Relaxed structures from a DFT study of these cases:
- an O vacancy near the interface of amorphous Al2O3 on amorphous InGa3Zn2O8
- an O vacancy with added 2 H near the interface of amorphous Al2O3 on amorphous InGa3Zn2O8

They can include metastable forms and reference structures, such as a clean host or a free molecule. Learned potentials proposed many of the starting structures, and made any amorphous part.

A periodic cell (Al52Ga30H2In10O157Zn20), relaxed in r2SCAN:
271
Lattice="11 0 0 0 11 0 0 0 25.3497" pbc="T T T"
Ga 8.361 3.909 0.23
O 7.862 9.377 0.229
O 0.28 9.906 0.286
In 2.51 3.899 0.434
Zn 7.562 0.336 0.715
Zn 3.603 0.67 0.68
O 5.607 7.19 0.74
Ga 9.581 9.09 0.928
Ga 5.534 5.231 0.966
Ga 3.431 7.339 1.007
O 5.779 3.19 1.206
O 3.676 5.467 1.159
O 8.945 5.466 1.16
In 10.978 6.191 1.249
O 1.508 7.728 1.198
O 8.971 2.82 1.609
O 2.979 2.282 1.673
Zn 10.916 2.866 1.693
O 3.285 10.092 1.723
O 0.351 0.984 1.772
Zn 1.431 9.707 1.909
O 8.978 10.557 2.134
O 6.262 0.35 2.175
O 0.777 4.461 2.319
O 9.858 7.798 2.328
Ga 6.022 2.094 2.621
O 5.993 5.497 2.807
Zn 8.295 6.394 2.769
O 3.921 7.807 2.786
O 7.254 7.985 3.111
Ga 10.275 0.377 3.172
Zn 8.682 3.66 3.281
Ga 5.614 7.277 3.338
Ga 3.843 9.845 3.446
Ga 2.804 2.003 3.455
In 7.278 10.006 3.457
O 0.37 9.83 3.612
O 7.265 2.448 3.94
O 4.628 2.534 3.863
Zn 4.76 4.572 3.92
O 0.935 6.716 3.867
Ga 10.699 8.07 3.964
O 2.859 0.332 4.125
Ga 1.249 4.807 4.073
O 9.981 1.862 4.286
O 8.702 5.227 4.309
Zn 2.781 7.128 4.326
O 5.415 9.737 4.38
O 1.733 2.942 4.574
O 3.086 5.206 4.678
O 8.656 10.672 4.914
O 2.958 8.898 5.043
Zn 1.612 10.328 5.136
Ga 8.278 1.51 5.219
O 5.164 7.191 5.173
Ga 5.448 2.425 5.569
O 5.868 4.237 5.639
O 10.024 7.991 5.643
O 0.491 4.701 5.814
Zn 10.667 2.916 5.855
Ga 4.641 8.832 5.973
O 6.614 1.108 6.085
In 7.778 4.972 6.205
Zn 4.766 5.849 6.44
O 8.716 2.856 6.513
In 2.408 3.865 6.533
Zn 10.72 6.316 6.613
O 3.998 2.413 6.729
In 9.075 9.537 6.675
O 0.585 10.29 6.712
O 4.536 10.421 6.99
O 7.044 9.111 7.163
O 0.912 2.469 7.427
Ga 6.323 10.788 7.403
O 9.148 5.728 7.489
O 1.29 7.057 7.494
Zn 1.495 0.623 7.735
O 6.281 5.961 7.684
O 3.584 5.092 7.757
O 4.202 8.009 7.789
Ga 0.85 8.757 7.802
O 8.744 0.224 8.026
Ga 4.412 1.878 8.435
In 8.004 2.217 8.501
O 10.098 8.933 8.51
O 6.102 1.168 8.681
Zn 2.841 6.7 8.735
Ga 3.853 9.758 8.661
In 6.154 7.79 8.778
O 3.111 0.691 8.863
Ga 5.426 4.8 8.987
O 2.044 9.432 8.985
Ga 0.315 2.717 9.201
O 7.105 3.982 9.184
Zn 8.758 5.137 9.272
O 0.209 0.833 9.632
O 9.615 3.224 9.558
O 4.438 3.264 9.637
O 5.503 9.692 9.586
Ga 9.568 10.877 9.708
O 1.527 3.984 9.771
Ga 9.532 7.917 9.944
O 4.836 6.233 10.031
O 7.795 7.349 9.953
O 10.113 6.239 10.308
Zn 1.87 10.986 10.348
O 8.231 0.987 10.515
Zn 6.317 0.21 10.564
Ga 2.985 3.331 10.738
O 2.126 6.923 10.656
O 9.802 9.482 11.014
In 0.744 5.395 11.206
O 2.248 1.75 11.393
O 3 9.868 11.41
In 9.036 2.614 11.67
Zn 7.762 6.404 11.692
Ga 4.35 6.269 11.837
O 5.342 1.059 11.931
Ga 2.21 8.323 11.908
O 10.969 3.478 12.107
O 3.365 4.587 12.06
O 8.271 4.619 12.099
O 6.014 6.896 12.423
Zn 3.572 0.362 12.53
Ga 0.903 1.592 12.728
Ga 9.849 9.085 12.864
O 10.092 1.159 12.958
O 3.453 7.449 12.997
O 8.471 7.849 12.967
O 0.615 8.306 12.988
Ga 5.883 2.13 13.301
O 0.665 5.647 13.299
H 5.39 3.682 13.432
O 1.674 0.052 13.458
O 7.702 2.481 13.466
Ga 6.698 8.273 13.503
H 3.747 1.754 13.568
Zn 3.455 3.382 13.611
O 6.612 10.065 13.71
Al 8.086 4.208 13.782
Al 0.216 4.073 13.876
O 1.442 2.79 14.024
Al 0.715 7.068 14.288
O 9.776 9.956 14.49
O 9.622 3.987 14.616
Ga 9.626 0.82 14.736
O 7.498 5.576 14.754
Al 3.737 7.507 14.817
O 4.194 5.726 15.028
O 3.367 9.346 15.038
O 5.625 1.493 15.109
O 5.791 7.636 15.071
Al 1.978 10.5 15.071
Al 6.524 10.94 15.201
O 2.089 6.853 15.31
O 10.34 7.255 15.35
O 3.287 3.441 15.618
Al 5.857 5.806 15.582
Al 8.745 6.527 15.755
O 8.126 0.44 15.859
O 10.655 1.904 15.949
Al 1.56 2.525 15.859
O 0.867 4.304 15.851
Al 2.616 5.176 15.853
O 2.354 0.943 16.03
Al 10.015 8.954 16.013
O 8.297 8.246 16.1
O 0.732 9.662 16.062
Al 4.833 2.722 16.178
Al 9.906 3.589 16.409
O 5.894 4.131 16.4
O 5.793 9.886 16.417
Al 6.603 8.27 16.69
Al 4.122 9.441 16.653
O 9.058 5.196 16.91
O 8.202 2.89 16.964
O 4.133 7.729 17
O 6.766 6.389 17.121
Al 7.391 4.434 17.328
Al 8.058 1.231 17.466
O 2.672 5.348 17.61
O 4.418 1.968 17.675
O 3.015 10.223 17.673
O 1.664 2.59 17.783
Al 1.269 9.651 17.772
Al 2.799 1.042 17.922
Al 2.978 7.026 18.138
O 10.273 9.128 18.089
O 10.441 3.499 18.203
O 1.503 7.987 18.247
O 6.639 0.631 18.318
Al 1.307 4.374 18.35
O 6.904 8.572 18.421
O 9.465 0.825 18.465
Al 0.035 1.822 18.522
O 1.01 0.234 18.579
O 0.216 5.759 18.584
Al 9.555 5.09 18.949
Al 7.334 6.87 18.889
Al 10.852 7.463 18.951
O 7.601 4.804 19.053
O 9.082 6.897 19.057
Al 5.245 1.581 19.222
Al 9.551 10.258 19.337
Al 6.475 10.089 19.369
O 3.506 0.965 19.683
O 4.837 9.379 19.687
O 3.564 6.827 19.775
O 6.069 2.944 20.128
O 1.981 4.268 20.073
O 6.063 6.47 20.067
O 0.57 1.92 20.243
O 8.055 10.061 20.217
Al 1.082 0.173 20.477
Al 6.249 4.732 20.514
O 5.84 0.496 20.622
O 2.198 9.762 20.591
O 9.871 4.731 20.671
O 0.272 7.525 20.676
Al 5.01 7.85 20.653
Al 3.873 10.493 20.683
Al 3.038 5.522 20.817
O 10.534 10.346 20.767
Al 1.396 3.052 21.248
O 4.465 4.627 21.385
Al 6.669 1.854 21.485
Al 0.128 5.855 21.533
Al 1.821 8.17 21.537
O 6.35 8.57 21.653
O 1.887 6.267 21.923
O 3.681 8.209 21.895
Al 7.702 9.574 21.894
O 8.348 2.361 21.98
O 7.279 4.902 22.028
Al 8.969 4.237 22.152
O 1.104 0.423 22.273
O 2.775 2.471 22.257
O 0.486 3.991 22.397
O 4.013 10.949 22.484
Al 10.72 10.193 22.592
Al 4.218 3.421 22.666
O 9.195 9.068 22.72
O 5.712 2.486 22.845
O 9.864 6.053 22.767
O 7.2 0.102 22.86
Al 2.576 0.842 23.049
O 0.912 8.847 23.041
O 5.077 6.392 23.445
Al 8.528 1.362 23.466
Al 6.655 5.777 23.451
Al 4.29 7.916 23.495
Al 5.47 10.808 23.533
Al 9.321 7.487 23.557
O 10.035 0.486 23.878
O 9.322 3.791 23.95
Al 0.088 3.977 24.078
O 7.655 7.119 24.058
O 5.45 9.152 24.166
O 4.1 3.502 24.428
O 2.956 8.019 24.645
O 2.156 0.564 24.702
Al 5.758 2.611 24.769
O 6.691 4.585 24.831
Al 1.131 8.4 24.788
O 5.17 0.88 24.899
O 7.585 1.925 24.868
O 0.971 5.177 25.001
O 10.342 7.712 24.993
O 0.555 2.603 25.092
Al 6.647 8.201 25.082
Al 0.447 0.759 25.241

A periodic cell (Al52Ga30H2In10O157Zn20, charge +2), relaxed in r2SCAN:
271
Lattice="11 0 0 0 11 0 0 0 25.3497" pbc="T T T"
Ga 8.358 3.904 0.233
O 7.868 9.386 0.225
O 0.281 9.91 0.292
In 2.511 3.902 0.436
Zn 7.558 0.342 0.716
Zn 3.615 0.673 0.686
O 5.601 7.183 0.712
Ga 9.582 9.095 0.932
Ga 5.536 5.227 0.964
Ga 3.432 7.333 1.009
O 5.793 3.195 1.214
O 3.678 5.463 1.174
O 8.939 5.465 1.152
In 10.971 6.193 1.243
O 1.51 7.724 1.203
O 8.962 2.82 1.624
O 2.988 2.288 1.671
Zn 10.905 2.882 1.689
O 3.277 10.111 1.74
O 0.36 1.004 1.772
Zn 1.433 9.687 1.913
O 8.967 10.56 2.143
O 6.247 0.348 2.169
O 0.771 4.472 2.317
O 9.846 7.795 2.328
Ga 5.998 2.085 2.623
O 5.993 5.495 2.805
Zn 8.285 6.398 2.754
O 3.925 7.82 2.779
Ga 10.275 0.389 3.145
O 7.24 7.992 3.1
Zn 8.637 3.661 3.282
Ga 5.609 7.27 3.329
Ga 2.775 2.001 3.444
In 7.26 10.008 3.449
Ga 3.838 9.873 3.457
O 0.34 9.826 3.599
O 4.601 2.532 3.864
Zn 4.729 4.565 3.882
O 0.92 6.724 3.882
O 7.225 2.435 3.966
Ga 10.671 8.067 3.97
O 2.832 0.345 4.147
Ga 1.229 4.825 4.07
O 9.95 1.836 4.287
O 8.69 5.232 4.306
Zn 2.772 7.139 4.296
O 5.402 9.797 4.412
O 1.706 2.948 4.563
O 3.075 5.212 4.68
O 2.938 8.905 5.033
O 8.574 10.67 4.962
Zn 1.568 10.309 5.105
Ga 8.259 1.513 5.233
O 5.163 7.22 5.159
Ga 5.428 2.44 5.562
O 5.844 4.249 5.628
O 10.017 7.997 5.664
Zn 10.656 2.907 5.804
O 0.473 4.695 5.819
Ga 4.615 8.853 5.96
O 6.615 1.19 6.2
In 7.759 4.986 6.188
Zn 4.75 5.852 6.381
O 8.712 2.874 6.517
In 2.387 3.846 6.5
Zn 10.674 6.289 6.617
O 3.973 2.396 6.733
In 9.027 9.537 6.682
O 0.534 10.294 6.689
O 4.5 10.44 7.013
O 7.004 9.121 7.208
O 0.867 2.412 7.383
Ga 6.286 10.8 7.415
O 9.095 5.745 7.519
O 1.244 7.03 7.507
Zn 1.572 0.609 7.596
O 3.592 5.056 7.724
O 6.26 5.971 7.657
O 4.171 8.012 7.74
Ga 0.777 8.738 7.746
O 8.674 0.229 8.082
Ga 4.37 1.862 8.44
In 7.902 2.224 8.457
O 10.035 8.903 8.495
Zn 2.829 6.695 8.643
Ga 3.804 9.727 8.652
O 6.035 1.125 8.762
In 6.117 7.785 8.755
O 3.036 0.707 8.875
Ga 5.337 4.799 8.899
O 1.99 9.418 8.908
Ga 0.2 2.652 9.113
O 7.008 3.976 9.199
Zn 8.697 5.1 9.281
O 9.519 3.184 9.562
O 4.377 3.252 9.66
O 1.405 3.894 9.737
O 5.395 9.629 9.654
O 0.086 0.855 9.756
Ga 9.465 10.886 9.759
O 4.723 6.273 9.905
Ga 9.461 7.884 9.912
O 7.696 7.39 10.071
O 10.076 6.224 10.283
Zn 1.724 10.938 10.259
Zn 6.231 0.145 10.59
O 8.124 0.939 10.625
Ga 2.86 3.226 10.667
O 2.13 6.797 10.695
O 9.796 9.451 11.006
In 0.655 5.304 11.204
O 2.803 9.784 11.318
O 2.294 1.667 11.465
Ga 4.049 6.136 11.616
In 9.017 2.587 11.663
Zn 7.665 6.454 11.789
Ga 2.124 8.239 11.882
O 3.062 4.543 11.979
H 6.01 4.848 12.049
O 5.179 0.849 12.061
O 8.404 4.676 12.096
O 10.974 3.394 12.153
O 5.804 5.74 12.364
Zn 3.461 0.16 12.455
Ga 0.886 1.593 12.722
O 3.566 7.47 12.84
Ga 9.885 9.108 12.83
O 10.082 1.126 13.023
O 8.427 7.897 12.978
O 0.593 8.284 13.036
Ga 5.873 1.917 13.328
H 4.941 3.273 13.266
O 0.526 5.644 13.318
O 7.55 2.599 13.391
O 1.763 0.081 13.496
Zn 3.359 3.627 13.645
Al 8.15 4.246 13.761
Al 0.229 4.04 13.927
O 6.777 10.305 13.884
O 1.532 2.775 14.015
Ga 7.221 8.601 14.154
Al 0.628 7.04 14.347
O 9.741 9.915 14.505
O 9.619 3.852 14.636
Al 3.776 7.502 14.615
O 7.557 5.614 14.715
Ga 9.668 0.788 14.806
O 5.774 7.634 14.949
O 4.195 5.731 14.979
O 3.378 9.293 15.032
Al 2.023 10.507 15.109
O 5.541 1.502 15.151
O 2.119 6.877 15.219
Al 6.544 0.052 15.424
Al 5.89 5.794 15.464
O 10.279 7.273 15.473
O 3.299 3.472 15.623
O 0.901 4.325 15.794
Al 1.595 2.534 15.879
Al 2.615 5.224 15.858
Al 8.657 6.535 15.891
O 8.114 8.314 15.943
O 8.19 0.471 15.973
O 2.422 0.965 16.034
O 10.714 1.886 15.984
Al 10.031 8.989 16.065
O 0.738 9.703 16.059
Al 4.821 2.769 16.22
O 5.922 4.155 16.337
Al 9.879 3.536 16.439
O 5.772 9.865 16.454
Al 4.108 9.42 16.647
Al 6.383 8.186 16.826
O 9.065 5.145 16.912
O 8.182 2.873 17.025
O 6.854 6.384 17.046
O 4.357 7.749 17.133
Al 7.385 4.425 17.347
Al 8.091 1.239 17.588
O 2.721 5.386 17.603
O 3.016 10.22 17.646
O 4.444 2.006 17.712
O 1.704 2.616 17.787
Al 1.285 9.662 17.778
Al 2.83 1.048 17.946
O 10.274 9.129 18.046
O 10.451 3.479 18.204
Al 3.067 7.047 18.178
O 1.556 7.984 18.194
O 6.638 0.595 18.32
Al 1.38 4.382 18.385
O 9.509 0.83 18.528
Al 0.071 1.827 18.549
O 0.257 5.736 18.542
O 6.943 8.528 18.465
O 1.041 0.246 18.574
Al 9.599 5.067 18.937
Al 10.914 7.431 18.927
Al 7.386 6.842 18.961
O 9.137 6.889 18.986
O 7.606 4.839 19.054
Al 5.265 1.567 19.255
Al 6.487 10.056 19.432
Al 9.582 10.246 19.359
O 3.531 0.939 19.685
O 4.835 9.362 19.677
O 3.582 6.824 19.819
O 6.109 2.928 20.134
O 2.011 4.279 20.097
O 6.071 6.458 20.085
O 8.091 10.07 20.224
O 0.614 1.923 20.252
Al 1.111 0.172 20.492
O 5.867 0.479 20.633
Al 6.241 4.716 20.552
O 0.315 7.503 20.646
O 2.206 9.748 20.571
O 9.89 4.745 20.661
Al 5.03 7.85 20.679
Al 3.881 10.461 20.703
O 10.575 10.325 20.769
Al 3.06 5.526 20.869
Al 1.417 3.056 21.273
O 4.483 4.605 21.392
Al 6.702 1.833 21.512
Al 0.15 5.853 21.554
Al 1.838 8.174 21.551
O 6.389 8.61 21.6
O 3.7 8.25 21.903
Al 7.734 9.601 21.913
O 8.378 2.37 21.977
O 7.295 4.904 22.033
O 1.905 6.279 21.957
Al 8.986 4.245 22.152
O 1.13 0.418 22.277
O 2.788 2.473 22.272
O 0.493 4.006 22.398
O 4.029 10.958 22.486
Al 10.741 10.198 22.609
Al 4.236 3.409 22.684
O 9.217 9.076 22.728
O 9.867 6.058 22.761
O 7.221 0.132 22.856
O 5.73 2.481 22.851
O 0.924 8.844 23.042
Al 2.594 0.843 23.065
O 5.09 6.409 23.38
Al 8.567 1.4 23.481
Al 6.662 5.781 23.454
Al 4.296 7.926 23.508
Al 5.486 10.822 23.538
Al 9.328 7.49 23.563
O 10.059 0.498 23.879
O 9.331 3.781 23.951
Al 0.096 3.982 24.086
O 7.66 7.127 24.052
O 5.474 9.158 24.148
O 4.115 3.508 24.438
O 2.168 0.56 24.712
O 2.963 8.022 24.651
Al 5.771 2.617 24.779
O 6.689 4.586 24.827
Al 1.136 8.399 24.794
O 5.184 0.885 24.906
O 7.599 1.938 24.876
O 0.976 5.186 24.999
O 10.349 7.715 24.996
O 0.57 2.61 25.093
Al 6.657 8.207 25.083
Al 0.463 0.764 25.25

A periodic cell (Al52Ga30H2In10O157Zn20, charge +1, net moment 1 μB), relaxed in r2SCAN:
271
Lattice="11 0 0 0 11 0 0 0 25.3497" pbc="T T T"
Ga 8.355 3.916 0.231
O 7.862 9.39 0.215
O 0.278 9.912 0.28
In 2.506 3.909 0.436
Zn 7.55 0.343 0.724
Zn 3.603 0.681 0.688
O 5.591 7.186 0.694
Ga 9.578 9.103 0.923
Ga 5.531 5.232 0.968
Ga 3.439 7.345 1.002
O 8.94 5.478 1.142
O 5.783 3.201 1.209
O 3.674 5.472 1.163
O 1.513 7.733 1.195
In 10.977 6.2 1.251
O 8.971 2.831 1.607
O 2.983 2.294 1.671
Zn 10.914 2.878 1.689
O 3.289 10.097 1.719
O 0.355 0.997 1.762
Zn 1.436 9.706 1.898
O 8.967 10.568 2.131
O 6.249 0.362 2.187
O 0.782 4.469 2.312
O 9.847 7.808 2.318
Ga 6.013 2.107 2.629
Zn 8.286 6.412 2.749
O 5.994 5.51 2.804
O 3.932 7.819 2.78
Ga 10.268 0.399 3.149
O 7.239 8.008 3.081
Zn 8.684 3.68 3.276
Ga 5.615 7.283 3.351
Ga 3.857 9.866 3.438
Ga 2.793 2.02 3.45
In 7.274 10.02 3.466
O 0.353 9.841 3.583
O 7.253 2.48 3.943
O 4.615 2.557 3.867
Zn 4.744 4.591 3.909
O 0.916 6.726 3.859
Ga 10.68 8.084 3.954
O 2.872 0.351 4.122
Ga 1.236 4.82 4.069
O 9.971 1.881 4.262
O 8.71 5.259 4.295
Zn 2.764 7.141 4.296
O 5.411 9.773 4.409
O 1.722 2.953 4.577
O 3.075 5.225 4.684
O 8.626 10.706 4.937
O 2.945 8.905 5.028
Zn 1.589 10.327 5.072
Ga 8.273 1.548 5.209
O 5.173 7.213 5.178
Ga 5.42 2.459 5.576
O 5.857 4.262 5.644
O 10.046 8.051 5.652
Zn 10.686 2.908 5.827
O 0.481 4.715 5.816
Ga 4.612 8.847 5.965
O 6.611 1.176 6.127
In 7.795 4.992 6.187
Zn 4.798 5.858 6.433
O 8.726 2.89 6.505
In 2.403 3.906 6.528
Zn 10.707 6.346 6.571
O 3.964 2.403 6.748
In 9.073 9.595 6.697
O 0.639 10.368 6.698
O 4.494 10.435 7.011
O 7.043 9.168 7.2
O 0.913 2.454 7.412
Ga 6.279 10.823 7.369
Zn 1.743 0.698 7.503
O 9.145 5.789 7.494
O 1.282 7.08 7.461
O 6.311 5.984 7.688
Ga 0.857 8.803 7.728
O 3.62 5.094 7.774
O 4.22 8.017 7.773
O 8.794 0.269 8.101
Ga 4.419 1.899 8.459
In 7.977 2.227 8.472
O 10.129 8.935 8.475
Zn 2.837 6.74 8.601
O 6.084 1.139 8.723
Ga 3.851 9.741 8.69
In 6.184 7.822 8.762
O 3.098 0.72 8.895
Ga 5.44 4.818 8.971
O 2.05 9.395 8.959
Ga 0.286 2.661 9.164
O 7.104 3.987 9.2
Zn 8.791 5.094 9.223
O 9.6 3.223 9.569
O 4.461 3.277 9.676
O 5.437 9.651 9.682
O 1.497 3.927 9.778
Ga 9.522 10.93 9.809
O 0.136 0.908 9.891
Ga 9.558 7.945 9.891
O 4.911 6.274 10.022
O 7.795 7.488 10.017
Zn 1.777 10.955 10.256
O 10.072 6.255 10.379
Zn 6.26 0.19 10.592
O 8.144 0.98 10.624
Ga 2.966 3.277 10.714
O 2.224 6.865 10.715
O 9.842 9.479 11.035
In 0.715 5.332 11.197
O 2.889 9.829 11.338
O 2.367 1.728 11.504
Ga 3.99 6.321 11.588
Zn 7.957 6.427 11.632
In 9.044 2.61 11.666
Ga 2.131 8.336 11.943
O 5.207 0.969 12.041
O 3.246 4.614 12
O 8.284 4.631 12.135
O 10.981 3.438 12.155
Zn 3.508 0.226 12.48
O 6.047 6.839 12.46
Ga 0.92 1.6 12.718
Ga 9.856 9.109 12.873
O 10.111 1.153 13.016
O 3.478 7.484 12.968
O 8.498 7.836 13.012
O 0.602 8.304 13.044
H 6.074 6.155 13.143
Ga 5.886 2.032 13.318
O 0.659 5.636 13.303
H 5.07 3.442 13.367
O 1.791 0.088 13.502
O 7.624 2.524 13.487
Ga 6.795 8.31 13.595
Zn 3.408 3.737 13.69
O 6.628 10.086 13.737
Al 8.115 4.208 13.807
Al 0.251 4.054 13.915
O 1.555 2.796 14.009
Al 0.696 7.04 14.319
O 9.771 9.934 14.528
O 9.634 3.962 14.636
O 7.45 5.563 14.749
Ga 9.645 0.791 14.781
Al 3.748 7.497 14.78
O 4.2 5.68 14.974
O 5.511 1.437 15.091
O 5.787 7.608 15.064
O 3.393 9.314 15.059
Al 2.019 10.486 15.119
Al 6.505 10.927 15.248
O 2.11 6.839 15.296
O 10.338 7.224 15.4
O 3.299 3.439 15.644
Al 5.831 5.787 15.667
O 0.89 4.303 15.813
Al 8.729 6.508 15.782
O 8.104 0.454 15.868
Al 1.58 2.516 15.873
Al 2.59 5.182 15.896
O 10.684 1.903 15.95
O 2.385 0.944 16.05
O 8.278 8.231 16.09
Al 10.026 8.931 16.051
O 0.747 9.65 16.069
Al 4.817 2.694 16.214
Al 9.882 3.556 16.432
O 5.885 4.104 16.428
O 5.795 9.844 16.439
Al 6.608 8.247 16.739
Al 4.129 9.388 16.69
O 9.032 5.161 16.904
O 8.19 2.856 16.983
O 4.159 7.67 17.016
O 6.764 6.373 17.142
Al 7.389 4.394 17.368
Al 8.047 1.201 17.503
O 2.678 5.333 17.636
O 4.418 1.943 17.704
O 3.008 10.196 17.665
O 1.67 2.593 17.79
Al 1.269 9.632 17.79
Al 2.798 1.018 17.95
O 10.277 9.109 18.081
O 10.432 3.479 18.206
Al 2.988 7.01 18.175
O 1.508 7.962 18.244
O 6.629 0.592 18.33
Al 1.321 4.355 18.4
O 9.48 0.804 18.456
Al 0.04 1.81 18.533
O 6.923 8.543 18.458
O 1.021 0.229 18.573
O 0.216 5.732 18.568
Al 7.343 6.843 18.937
Al 9.562 5.066 18.974
Al 10.863 7.431 18.961
O 7.61 4.787 19.076
O 9.093 6.874 19.054
Al 5.242 1.544 19.253
Al 9.564 10.245 19.344
Al 6.472 10.051 19.428
O 3.497 0.928 19.7
O 4.812 9.35 19.657
O 3.566 6.806 19.804
O 6.079 2.907 20.138
O 1.982 4.264 20.104
O 6.055 6.438 20.082
O 0.579 1.915 20.244
O 8.077 10.082 20.223
Al 1.096 0.166 20.483
Al 6.232 4.698 20.545
O 5.834 0.458 20.635
O 2.183 9.737 20.575
O 9.885 4.715 20.685
O 0.285 7.49 20.679
Al 5.011 7.835 20.656
Al 3.863 10.443 20.702
O 10.552 10.334 20.764
Al 3.046 5.51 20.859
Al 1.397 3.035 21.273
O 4.468 4.592 21.387
Al 6.682 1.811 21.508
Al 1.82 8.163 21.549
Al 0.144 5.832 21.57
O 6.373 8.605 21.573
O 3.69 8.247 21.888
Al 7.72 9.593 21.901
O 8.357 2.36 21.974
O 7.279 4.892 22.034
O 1.903 6.272 21.957
Al 8.961 4.224 22.157
O 1.115 0.42 22.27
O 2.779 2.459 22.266
O 0.505 4.001 22.409
O 4.012 10.943 22.489
Al 10.726 10.196 22.599
Al 4.223 3.398 22.678
O 9.203 9.07 22.722
O 7.206 0.126 22.847
O 9.861 6.041 22.779
O 5.715 2.465 22.85
O 0.914 8.847 23.039
Al 2.581 0.834 23.06
Al 6.651 5.781 23.448
O 5.079 6.407 23.365
Al 8.551 1.395 23.481
Al 4.29 7.925 23.493
Al 5.473 10.823 23.535
Al 9.323 7.485 23.56
O 10.046 0.496 23.873
O 9.322 3.761 23.945
O 7.651 7.128 24.042
Al 0.086 3.982 24.088
O 5.47 9.155 24.132
O 4.106 3.505 24.433
O 2.959 8.024 24.639
O 2.159 0.559 24.708
Al 5.761 2.613 24.779
O 6.686 4.591 24.824
Al 1.132 8.401 24.789
O 5.173 0.88 24.908
O 7.583 1.931 24.874
O 0.966 5.188 25
O 10.345 7.717 24.991
O 0.567 2.609 25.088
Al 6.653 8.211 25.075
Al 0.453 0.765 25.244
